Relaxed structures: amorphous Sb5Te59Se36

A learned potential made each cell by melting and quenching, and DFT then relaxed it at 0 K.

A cell of the glass, with its volume free (Sb4Se36Te59), relaxed in r2SCAN+rVV10:
99
Lattice="14.9565 0 0 0 14.9565 0 0 0 14.9565" pbc="T T T"
Sb 5.141 13.505 0.119
Se 10.874 9.886 0.387
Te 12.884 11.485 0.4
Te 7.754 3.383 0.61
Se 0.012 0.509 0.966
Te 8.52 7.522 1
Se 10.85 3.998 1.336
Se 1.777 9.418 1.293
Te 7.683 0.017 1.453
Te 13.33 4.838 1.686
Te 3.974 10.707 1.653
Te 8.532 12.333 2.345
Se 3.618 14.948 2.296
Se 4.068 4.008 2.38
Te 1.08 1.994 2.709
Te 6.538 4.736 2.705
Se 10.798 0.468 2.909
Te 13.936 10.912 2.9
Te 8.774 9.14 3.267
Te 2.827 12.673 3.338
Te 5.861 0.668 3.515
Se 13.913 3.137 3.557
Te 10.413 3.088 3.709
Se 14.72 7.78 3.98
Te 12.128 6.802 4.107
Se 9.504 5.701 4.192
Se 3.35 7.424 4.154
Te 12.874 14.798 4.289
Te 1.305 5.886 4.634
Te 6.03 12.298 4.581
Te 12.343 12.16 4.775
Te 6.474 8.997 4.888
Te 8.571 1.027 5.308
Te 8.634 12.974 5.282
Te 2.573 9.569 5.351
Se 6.119 6.425 5.538
Se 1.612 14.659 5.568
Se 2.926 3.218 5.944
Te 11.235 8.683 6.079
Te 3.942 0.61 6.398
Te 8.369 5.499 6.485
Te 13.7 4.599 6.729
Se 4.797 12.883 6.729
Se 1.21 12.672 6.756
Te 14.456 8.904 6.927
Te 14.366 2 7.241
Se 7.05 1.673 7.282
Te 4.243 4.719 7.476
Se 1.555 7.405 7.485
Te 4.437 10.165 7.678
Se 7.94 10.22 7.806
Se 10.53 3.582 7.858
Te 11.264 7 8.301
Se 12.945 13.532 8.496
Te 10.23 11.005 8.553
Te 12.079 1.052 8.671
Se 7.131 13.751 8.823
Te 0.336 5.569 8.939
Se 4.98 7.737 8.866
Sb 8.68 2.584 9.244
Te 0.438 13.243 9.176
Te 2.717 3.175 9.516
Te 13.304 8.546 9.494
Se 7.195 4.744 9.739
Te 6.498 11.371 9.688
Te 1.326 9.586 10.148
Se 4.879 1.786 10.196
Te 9.259 13.915 10.249
Te 8.704 7.806 10.373
Se 3.63 13.084 10.577
Te 2.229 7.009 10.949
Se 9.839 10.041 10.926
Te 13.106 4.464 11.205
Te 5.984 8.264 11.159
Te 6.155 3.516 11.73
Te 14.013 1.465 11.825
Se 2.35 4.128 11.811
Se 14.473 13.779 12.128
Sb 3.08 0.245 12.281
Te 12.025 13.03 12.339
Se 8.07 14.948 12.326
Sb 3.395 11.359 12.49
Te 10.382 4.685 12.603
Te 0.423 10.498 12.581
Te 10.934 7.405 12.719
Te 14.686 5.99 12.916
Se 6.171 12.092 13.082
Te 9.902 1.45 13.281
Se 7.872 5.185 13.709
Se 5.091 0.874 13.809
Te 0.808 2.041 13.939
Te 2.262 8.257 13.984
Se 2.575 13.254 14.153
Se 12.902 7.106 14.431
Te 8.858 11.413 14.37
Te 7.013 9.297 14.475
Se 4.402 6.811 14.581
Te 11.338 14.388 14.674
Te 3.887 4.362 14.826

A cell of the glass, with its volume free (Sb6Se36Te59), relaxed in r2SCAN+rVV10:
101
Lattice="15.0955 0 0 0 15.0955 0 0 0 15.0955" pbc="T T T"
Te 1.205 4.073 0.142
Te 5.256 8.873 0.17
Sb 4.212 11.997 0.626
Te 12.922 12.518 0.701
Te 10.473 4.722 0.905
Se 9.493 13.746 0.875
Te 3.856 4.903 0.978
Te 6.292 14.807 1.225
Te 13.021 8.373 1.257
Se 1.984 10.82 1.447
Se 13.377 1.768 1.469
Te 8.051 9.61 1.77
Te 3.663 14.514 1.968
Se 9.761 0.754 2.202
Te 6.842 6.098 2.346
Se 13.354 3.956 2.379
Te 7.752 12.757 2.55
Te 13.68 10.727 2.677
Sb 1.248 1.696 2.987
Se 3.958 3.48 3.043
Te 10.007 6.708 2.992
Te 1.411 6.984 3.133
Te 3.228 9.155 3.106
Te 12.093 0.42 3.229
Te 6.892 3.444 3.21
Se 9.595 3.414 3.19
Se 12.653 6.878 3.338
Se 5.517 11.231 3.529
Se 0.244 14.322 3.554
Se 14.922 3.58 4.168
Te 11.252 12.284 4.329
Te 6.014 7.578 4.753
Sb 2.193 14.051 5.239
Se 2.417 1.559 5.358
Se 9.855 8.221 5.573
Te 0.774 10.795 5.624
Te 9.131 10.882 5.611
Te 11.104 2.541 5.706
Sb 12.419 8.764 5.735
Te 9.38 13.952 5.743
Te 1.533 6.766 5.906
Te 5.002 11.774 5.919
Te 5.356 1.884 6.196
Se 3.14 4.933 6.452
Te 5.649 5.734 6.675
Se 13.064 6.716 7.167
Te 9.293 3.943 7.309
Se 6.532 10.061 7.274
Se 14.382 3.081 7.449
Te 2.809 9.803 7.415
Te 14.409 12.404 7.366
Se 0.874 14.448 7.502
Se 4.797 14.849 7.484
Te 12.581 1.121 7.647
Te 7.71 1.77 7.795
Se 12.343 10.26 8.006
Se 10.459 13.879 8.035
Te 8.044 7.396 8.483
Se 3.359 11.752 8.894
Sb 13.256 8.264 9.329
Se 2.806 2.669 9.432
Te 1.159 8.437 9.369
Sb 9.425 10.975 9.362
Te 6.601 11.5 9.481
Te 0.223 2.87 9.762
Se 10.309 7.459 9.833
Te 4.013 0.484 9.89
Se 5.533 4.655 10.048
Se 13.293 13.707 10.012
Te 11.284 4.414 10.181
Te 8.748 14.695 10.488
Te 6.347 6.97 10.627
Te 1.033 11.37 10.605
Te 11.642 1.721 10.666
Te 0.564 14.203 10.682
Se 9.803 9.22 11.325
Te 6.876 2.747 11.37
Te 13.377 11.009 11.423
Te 10.412 12.654 11.382
Te 2.061 5.422 11.452
Te 5.683 13.493 12.27
Te 12.884 5.277 12.479
Te 8.724 4.41 12.601
Te 15.082 7.448 12.755
Se 8.179 0.322 12.894
Te 2.018 2.953 12.881
Se 3.744 6.613 12.953
Se 6.357 9.533 13.038
Te 14.127 1.172 13.12
Se 3.432 12.579 13.265
Te 10.501 1.94 13.385
Se 13.632 9.431 13.54
Te 7.592 11.681 13.597
Se 12.061 14.798 13.624
Se 11.153 6.489 13.843
Te 5.177 3.277 14.092
Te 2.431 8.466 14.279
Te 0.169 12.708 14.295
Se 0.695 0.04 14.806
Te 9.799 9.958 14.902
Se 7.538 4.073 14.996

A cell of the glass, with its volume free (Sb4Se36Te59), relaxed in r2SCAN+rVV10:
99
Lattice="15.0132 0 0 0 15.0132 0 0 0 15.0132" pbc="T T T"
Te 14.646 6.615 0.087
Sb 3.232 14.272 0.32
Se 3.461 11.703 0.36
Te 14.082 14.655 0.366
Te 12.459 2.482 0.546
Te 1.154 3.108 0.564
Te 14.278 11.804 0.688
Te 3.873 8.025 0.755
Te 11.924 8.717 0.843
Te 1.176 8.874 0.757
Se 8.261 2.585 1.061
Se 10.914 6.359 1.177
Se 9.66 9.867 1.464
Se 3.301 2.324 1.79
Se 4.844 4.147 1.902
Se 13.997 5.684 2.456
Te 9.493 3.898 2.831
Se 3.788 14.27 2.929
Te 3.65 11.734 3.049
Te 6.416 11.006 3.118
Te 8.056 0.316 3.222
Se 14.146 1.576 3.355
Se 6.862 6.332 3.429
Te 14.871 11.855 3.457
Te 13.002 14.199 3.554
Se 9.41 9.941 3.834
Te 1.046 5.842 3.901
Te 10.45 1.685 4.303
Te 4.76 7.501 4.279
Te 0.718 8.67 4.433
Sb 12.85 8.926 4.43
Te 5.887 2.23 4.606
Te 1.939 2.643 4.552
Se 10.248 11.979 4.667
Se 12.935 2.986 4.775
Se 11.694 6.66 4.849
Se 5.886 9.621 5.176
Se 3.967 3.891 5.512
Te 8.092 13.52 5.463
Se 3.971 12.205 5.931
Te 6.968 5.875 6.084
Se 13.189 14.023 6.161
Te 5.769 0.436 6.679
Te 0.151 12.463 6.68
Te 2.51 14.112 6.702
Te 0.262 2.412 6.911
Se 9.186 5.017 6.904
Se 9.772 14.556 7.041
Te 2.63 9.886 7.138
Se 9.001 8.944 7.169
Te 12.987 9.697 7.199
Sb 10.868 7.103 7.31
Te 14.651 5.052 7.878
Se 1.946 7.295 7.876
Sb 10.308 11.033 7.974
Te 12.107 3.994 8.214
Te 8.016 1.553 8.397
Se 2.349 2.229 8.405
Se 5.576 6.917 8.565
Se 6.153 10.142 8.755
Te 7.581 12.268 8.812
Te 5.617 2.703 9.419
Te 13.67 0.498 9.495
Te 14.204 7.904 9.459
Te 3.454 10.749 9.628
Te 3.34 6.752 9.939
Te 1.395 0.333 10.034
Te 0.566 11.117 10.291
Te 6.948 8.18 10.455
Se 11.994 4.375 10.72
Te 11.225 10.609 10.702
Se 9.296 1.726 10.78
Te 11.774 7.905 10.85
Te 4.569 14.783 10.823
Te 9.053 4.261 10.915
Se 10.189 13.713 11.098
Se 6.412 4.308 11.229
Te 2.494 3.721 11.519
Te 13.551 2.393 11.684
Te 0.691 7.069 11.872
Se 1.011 13.063 12.026
Te 8.024 12.796 12.08
Se 3.362 12.984 12.367
Te 8.429 9.729 12.723
Se 5.181 1.333 12.872
Te 0.791 9.701 12.854
Te 1.32 1.694 13.172
Te 4.715 8.6 13.191
Te 12.096 14.159 13.187
Te 3.326 5.425 13.506
Te 7.722 7.003 13.636
Se 13.273 4.215 13.858
Te 10.128 5.599 13.853
Se 6.204 10.612 13.851
Te 5.699 4.166 14.487
Te 10.219 1.275 14.553
Se 8.564 13.273 14.609
Se 5.691 14.881 14.6
Te 10.893 12.25 14.904

A cell of the glass, with its volume free (Sb6Se36Te59), relaxed in r2SCAN+rVV10:
101
Lattice="15.0626 0 0 0 15.0626 0 0 0 15.0626" pbc="T T T"
Te 13.684 2.329 0.014
Te 2.502 11.62 0.041
Te 6.62 10.155 0.157
Te 9.493 6.157 0.489
Se 1.375 9.294 0.518
Sb 10.82 9.995 0.707
Te 4.231 14.611 0.693
Se 5.166 7.064 0.91
Te 7.723 3.207 1.088
Te 2.022 1.289 1.276
Se 12.332 12.997 1.319
Te 14.521 14.44 1.381
Te 0.024 4.956 1.548
Te 10.348 14.581 1.947
Se 9.256 8.42 2.094
Se 8.47 12.901 2.131
Se 9.921 2.974 2.225
Se 12.96 9.001 2.513
Se 4.497 10.391 2.544
Sb 2.805 8.396 2.606
Se 6.267 1.645 2.742
Te 5.844 5.769 2.95
Sb 14.697 10.897 3.061
Se 4.593 14.014 3.205
Te 3.727 3.886 3.449
Se 11.694 5.865 3.783
Te 3.004 12.155 3.938
Te 1.275 5.083 4.003
Te 14.453 0.373 4.073
Te 9.295 5.099 4.259
Sb 11.109 8.497 4.331
Te 6.597 8.649 4.445
Se 1.23 9.452 4.485
Se 10.126 11.091 4.792
Te 6.864 2.386 5.091
Te 12.584 13.747 5.106
Se 11.008 1.755 5.159
Te 8.845 0.515 5.542
Se 14.02 11.678 5.506
Te 2.884 1.362 5.695
Te 6.607 11.268 5.707
Te 8.578 7.324 6.028
Te 4.196 7.832 5.978
Te 1.688 13.967 6.22
Te 12.938 8.393 6.593
Te 0.636 2.77 6.651
Te 12.72 5.646 6.66
Te 3.999 10.636 7.19
Te 10.481 11.16 7.261
Se 11.783 2.291 7.388
Te 1.663 7.405 7.619
Te 3.776 4.28 7.884
Se 3.469 13.258 7.995
Te 7.926 10.099 8.058
Se 6.317 4.61 8.285
Se 9.825 2.943 8.5
Te 1.49 10.005 8.683
Te 8.457 14.216 8.736
Te 6.097 0.536 8.807
Se 0.29 1.386 8.786
Te 9.623 5.536 8.945
Se 14.05 12.645 8.939
Se 13.716 5.538 9.065
Te 3.082 6.434 9.867
Te 6.242 7.832 9.926
Te 12.296 14.157 9.901
Se 13.528 10.4 9.966
Sb 5.851 11.904 10.046
Te 6.757 2.884 10.144
Se 8.778 8.369 10.099
Se 3.656 2.768 10.405
Te 1.075 3.14 10.465
Te 11.691 5.88 10.7
Te 11.229 10.7 10.805
Te 2.001 12.864 10.931
Sb 12.401 2.531 11.131
Te 8.17 12.992 11.25
Se 10.105 1.313 11.402
Te 2.29 8.732 11.548
Se 5.506 9.741 11.486
Se 4.352 13.187 11.874
Te 13.626 0.136 12.168
Te 14.899 7.56 12.317
Te 4.209 1.422 12.763
Te 6.397 5.116 12.93
Se 0.744 5.275 12.992
Te 8.912 7.37 13.078
Se 11.806 11.934 13.072
Te 9.1 4.274 13.238
Se 3.862 7.273 13.15
Se 12.509 3.896 13.366
Se 0.956 12.72 13.414
Te 1.294 1.921 13.697
Te 10.404 0.386 13.842
Se 8.773 9.967 13.78
Te 13.68 10.41 13.838
Se 4.981 3.428 14.237
Se 12.15 8.354 14.242
Te 7.748 0.891 14.313
Te 2.365 5.918 14.909
Te 7.02 12.931 14.982

A cell of the glass, with its volume free (Sb4Se36Te59), relaxed in r2SCAN+rVV10:
99
Lattice="15.0356 0 0 0 15.0356 0 0 0 15.0356" pbc="T T T"
Se 7.521 9.735 0.021
Se 1.867 5.102 0.25
Se 2.828 9.114 0.281
Se 9.605 10.863 0.384
Te 1.493 0.273 0.862
Te 7.877 2.733 1.148
Te 8.581 13.15 1.058
Te 12.123 5.528 1.425
Se 3.663 4.296 1.504
Se 0.622 11.2 1.639
Se 4.573 0.637 1.846
Te 12.082 12.619 1.965
Te 2.451 12.872 2.031
Se 8.549 6.734 2.116
Te 13.701 2.764 2.241
Se 6.879 0.588 2.397
Te 6.641 9.615 2.535
Se 14.521 0.274 2.644
Te 14.305 7.009 2.626
Te 13.137 10.276 2.967
Te 10.184 0.743 3.312
Te 9.995 4.984 3.398
Te 10.523 9.26 3.398
Te 6.366 12.392 3.363
Te 2.871 7.282 3.541
Se 5.729 4.327 4.038
Se 10.577 13.379 4.061
Te 0.464 4.007 4.178
Te 3.179 9.814 4.61
Te 11.711 2.414 4.936
Se 13.534 6.094 4.91
Se 7.435 3.083 5.004
Se 5.586 8.697 5.092
Se 4.513 12.6 5.12
Te 1.11 14.838 5.082
Te 11.32 7.674 5.572
Te 13.9 13.262 5.635
Se 2.385 6.074 5.717
Se 8.668 10.718 6.105
Sb 4.314 4.157 6.355
Te 0.21 9.08 6.353
Te 0.352 2.462 6.527
Te 9.862 1.693 6.946
Se 7.106 9.243 6.877
Te 5.584 1.443 6.982
Se 7.895 12.911 7.096
Te 8.243 4.356 7.209
Te 12.615 9.496 7.28
Se 12.282 4.884 7.417
Se 6.032 5.83 7.407
Se 2.305 13.985 7.419
Se 0.895 11.25 7.49
Te 5.524 12.499 7.564
Se 12.813 14.5 7.557
Te 14.819 4.907 8.048
Te 3.421 0.902 8.623
Te 11.544 2.689 9.061
Te 2.738 4.077 9.082
Se 9.489 9.709 9.308
Se 8.054 0.795 9.451
Te 2.448 10.375 9.481
Sb 14.176 13.375 9.493
Te 3.529 6.668 9.745
Sb 7.03 3.23 9.79
Te 10.002 12.196 9.787
Te 14.762 8.392 10.306
Te 12.349 6.825 10.387
Se 12.449 11.609 10.404
Te 0.492 1.596 10.497
Se 9.047 4.88 10.458
Te 10.299 0.497 10.735
Te 13.977 3.958 10.745
Te 7.338 6.813 11.098
Te 4.621 13.473 11.168
Se 13.672 0.014 11.434
Te 2.172 12.234 11.517
Te 9.083 8.847 11.735
Te 4.934 9.265 11.723
Te 1.634 6.983 11.759
Se 6.579 2.193 12.318
Te 3.212 2.733 12.69
Te 14.214 10.44 12.818
Te 6.16 11.642 12.776
Te 11.601 7.28 12.988
Se 11.907 13.393 13.388
Te 12.832 2.894 13.483
Sb 8.86 1.476 13.619
Se 7.775 13.923 13.832
Te 13.837 5.726 13.933
Te 4.542 7.79 14.008
Te 10.268 4.103 14.122
Se 1.183 3.106 14.209
Te 5.299 3.526 14.466
Te 0.349 8.526 14.509
Te 4.275 14.788 14.468
Se 13.868 12.435 14.633
Te 11.625 0.39 14.865
Te 7.824 5.691 14.941
Se 4.086 12.247 14.983

A cell of the glass, with its volume free (Sb6Se36Te59), relaxed in r2SCAN+rVV10:
101
Lattice="15.1033 0 0 0 15.1033 0 0 0 15.1033" pbc="T T T"
Se 1.275 10.307 0.02
Te 6.219 4.085 0.121
Te 14.572 14.2 0.099
Te 11.058 12.863 0.192
Te 7.077 6.699 0.414
Te 8.511 1.088 0.787
Se 10.659 6.089 0.959
Se 5.219 11.991 1.025
Te 4.8 7.924 1.417
Te 1.944 14.94 1.428
Se 11.981 2.768 1.477
Se 0.591 2.176 1.653
Sb 13.034 5.244 1.705
Se 13.679 8.381 1.998
Te 2.336 11.661 2.022
Se 13.153 14.428 2.246
Te 1.314 7.065 2.25
Te 8.892 10.36 2.252
Sb 9.884 3.925 2.38
Te 5.125 15.1 2.538
Se 3.119 5.136 2.561
Te 9.241 13.914 2.992
Te 6.309 11.495 3.174
Se 15.057 11.494 3.269
Se 5.386 2.342 3.602
Te 1.627 3.342 3.636
Te 9.806 7.255 3.819
Se 14.75 13.749 3.828
Te 5.258 8.955 3.934
Se 11.897 11.096 3.897
Se 11.177 5.103 4.412
Te 9.445 1.027 4.71
Te 0.162 6.224 4.743
Te 3.422 13.251 4.789
Te 13.536 2.416 4.982
Te 5.821 5.469 4.989
Te 9.875 12.084 5.183
Te 12.576 9.119 5.512
Te 11.948 0.171 5.597
Se 7.83 4.132 5.749
Te 5.598 1.494 6.018
Se 8.765 7.867 6.038
Te 1.966 11.217 5.97
Se 0.864 8.086 6.273
Te 3.109 0.4 6.467
Te 3.736 4.664 6.705
Te 6.194 10.524 6.713
Se 7.072 12.972 6.771
Te 14.096 3.937 7.208
Te 3.283 7.384 7.213
Se 10.385 2.814 7.413
Te 12.27 6.168 7.375
Te 10.637 9.25 7.38
Se 15.099 0.055 7.646
Te 3.801 10.725 8.046
Sb 8.842 4.868 8.109
Se 12.173 12.788 8.143
Sb 8.551 1.18 8.357
Te 6.372 6.909 8.478
Te 5.615 13.974 8.769
Sb 12.435 0.202 8.913
Te 1.004 13.231 8.913
Se 7.913 8.958 9.306
Se 0.66 6.521 9.37
Te 3.671 2.209 9.603
Se 7.395 3.19 9.581
Te 1.002 2.67 9.848
Te 13.283 6.984 9.855
Te 13.436 11.416 9.859
Se 9.958 15.076 10.158
Se 5.711 6.079 10.745
Se 10.55 3.702 10.812
Te 3.843 8.024 10.879
Te 7.146 12.813 10.871
Se 1.199 4.954 11.056
Te 3.895 14.975 11.111
Se 12.878 3.515 11.173
Te 1.761 10.272 11.208
Se 1.041 14.333 11.224
Se 5.583 10.925 11.338
Te 13.362 14.347 11.57
Te 11.257 10.744 11.656
Te 8.123 8.627 11.78
Te 6.993 0.623 12.091
Te 10.54 7.287 12.199
Te 14.804 8.931 12.488
Se 9.862 4.854 12.735
Te 13.24 1.673 12.947
Te 4.428 4.192 13.113
Te 9.469 1.005 13.234
Se 4.066 8.24 13.463
Sb 3.35 10.795 13.567
Te 13.034 11.306 13.761
Se 8.923 12.545 13.999
Te 1.08 6.291 14.221
Se 2.954 15.089 14.215
Se 2.202 3.919 14.286
Se 13.871 5.239 14.264
Te 8.08 10.183 14.787
Te 5.8 0.538 14.904
Te 12.332 8.763 15.031
